Relaxed surfaces of FeRh (Pm-3m)

Miller indices refer to the conventional cell with roughly a = 3.0 Å. A slab's termination, or an adsorbate's site, needn't be the most stable one. Unless it was free, the lattice is the bulk crystal's, which may come from another functional.

A (210) slab (8 Fe and 8 Rh atoms, net moment 35.3 μB), relaxed in r2SCAN with the first 6 atoms held:
16
Lattice="2.9923 0 0 0 6.6911 0 0 0 24.3766" pbc="T T F"
Rh 1.496 3.346 10.516
Fe 0 5.353 11.185
Rh 1.496 0.669 11.854
Fe 0 2.676 12.523
Rh 1.496 4.684 13.192
Fe 0 0 13.861
Fe 0 6.617 7.282
Rh 1.496 1.94 7.948
Fe 0 4.003 8.365
Rh 1.496 5.949 9.186
Fe 0 1.335 9.817
Rh 1.496 2.027 14.513
Fe 0 4.066 15.257
Rh 1.496 6.102 15.784
Fe 0 1.334 16.584
Rh 1.496 3.287 17.042
